Relaxed surfaces of SrZrO3 (I4/mcm)

Miller indices refer to the conventional cell with roughly a = 5.8 Å, c = 8.4 Å. A slab's termination, or an adsorbate's site, needn't be the most stable one. Unless it was free, the lattice is the bulk crystal's, which may come from another functional.

A (110) slab (18 O, 6 Sr and 6 Zr atoms), relaxed in r2SCAN with the first 10 atoms held:
30
Lattice="5.841 0 0 -0.139 5.8393 0 0 0 26.0755" pbc="T T F"
Sr 2.92 0 11.781
O 0.331 0.339 11.781
O 2.52 2.581 11.781
Sr -0.069 2.92 11.781
O 4.277 4.38 13.348
Zr 0 0 13.821
O 4.346 1.46 13.821
Zr 2.851 2.92 13.821
O 1.356 4.38 13.821
O 1.426 1.46 14.295
O 3.174 3.25 7.709
O 5.379 5.509 7.709
Sr 5.623 3.064 7.914
Sr 2.93 5.695 7.914
O 1.426 1.46 9.206
Zr 0.021 0.021 9.692
O 4.346 1.46 9.743
Zr 2.83 2.898 9.692
O 1.356 4.38 9.743
O 4.277 4.38 10.124
O 3.186 3.262 15.876
O 5.368 5.497 15.876
Sr 2.883 0.036 15.987
Sr -0.032 2.883 15.987
O 1.426 1.46 17.635
O 4.346 1.46 17.672
O 1.356 4.38 17.672
Zr 2.906 2.976 17.81
Zr 5.647 5.783 17.81
O 4.277 4.38 18.372

A (100) slab (24 O, 8 Sr and 8 Zr atoms), relaxed in r2SCAN with the first 16 atoms held:
40
Lattice="5.7711 0 0 0 8.3581 0 0 0 26.2725" pbc="T T F"
Zr 0 0 11.693
O 0 2.09 11.693
Sr 2.886 2.09 11.693
Zr 0 4.179 11.693
O 0 6.269 11.693
Sr 2.886 6.269 11.693
O 1.778 0 12.801
O 3.993 4.179 12.801
O 4.663 0 13.471
O 1.108 4.179 13.471
Zr 2.886 0 14.579
Sr 0 2.09 14.579
O 2.886 2.09 14.579
Zr 2.886 4.179 14.579
Sr 0 6.269 14.579
O 2.886 6.269 14.579
O 4.687 0 7.857
O 1.084 4.179 7.857
Sr 0 2.09 8.76
Sr 0 6.269 8.76
Zr 3.07 0 8.906
O 2.886 2.09 8.894
Zr 2.701 4.179 8.906
O 2.886 6.269 8.894
O 1.077 0 9.874
O 4.694 4.179 9.874
O 3.943 0 10.676
O 1.829 4.179 10.676
O 1.057 0 15.597
O 4.714 4.179 15.597
O 3.962 0 16.398
O 1.809 4.179 16.398
Zr 0.185 0 17.367
O 0 2.09 17.378
Zr 5.586 4.179 17.367
O 0 6.269 17.378
Sr 2.886 2.09 17.513
Sr 2.886 6.269 17.513
O 1.802 0 18.416
O 3.969 4.179 18.416

A (001) slab (18 O, 6 Sr and 6 Zr atoms), relaxed in r2SCAN with the first 10 atoms held:
30
Lattice="5.7711 0 0 0 5.7711 0 0 0 25.8476" pbc="T T F"
O 0 0 11.879
Sr 2.886 0 11.879
Sr 0 2.886 11.879
O 2.886 2.886 11.879
Zr 0 0 13.969
O 3.993 1.108 13.969
O 1.108 1.778 13.969
Zr 2.886 2.886 13.969
O 4.663 3.993 13.969
O 1.778 4.663 13.969
O 0 0 7.699
O 2.886 2.886 7.699
Sr 2.886 0 7.872
Sr 0 2.886 7.872
Zr 0 0 9.747
Zr 2.886 2.886 9.747
O 1.792 1.093 9.782
O 4.678 1.792 9.782
O 1.093 3.979 9.782
O 3.979 4.678 9.782
O 0 0 16.063
O 2.886 2.886 16.063
Sr 2.886 0 16.163
Sr 0 2.886 16.163
Zr 0 0 18.047
Zr 2.886 2.886 18.047
O 1.601 1.284 18.055
O 4.487 1.601 18.055
O 1.284 4.17 18.055
O 4.17 4.487 18.055

A (112) slab (24 O, 8 Sr and 8 Zr atoms), relaxed in r2SCAN with the first 16 atoms held:
40
Lattice="5.841 0 0 0 8.1616 0 0 0 27.0787" pbc="T T F"
O 0.47 6.121 11.741
Zr 0.139 0 12.08
Sr 3.059 2.04 12.08
Zr 0.139 4.081 12.08
Sr 3.059 6.121 12.08
O 5.649 2.04 12.418
O 1.634 0 13.539
O 1.634 4.081 13.539
O 4.554 4.554 13.539
O 4.554 7.688 13.539
O 3.46 2.04 14.66
Zr 3.129 0 14.999
Sr 0.208 2.04 14.999
Zr 3.129 4.081 14.999
Sr 0.208 6.121 14.999
O 2.798 6.121 15.338
O 1.082 4.108 8.222
O 1.082 8.135 8.222
O 3.355 2.04 8.721
Zr 2.771 0.058 9.125
Zr 2.771 4.023 9.125
O 3.166 6.121 9.126
Sr 5.825 2.04 9.152
Sr 5.783 6.121 9.173
O 4.632 0.043 10.489
O 4.632 4.038 10.489
O 1.79 0.393 10.807
O 1.79 3.687 10.807
O 4.922 0.015 16.181
O 4.922 4.066 16.181
O 1.883 0.285 16.643
O 1.883 3.796 16.643
Zr 5.835 0.02 17.932
Zr 5.835 4.061 17.932
Sr 3.005 6.121 17.879
O 0.519 6.121 18.038
Sr 2.962 2.04 18.13
O 0.4 2.04 18.342
O 4.139 4.138 18.834
O 4.139 8.104 18.834
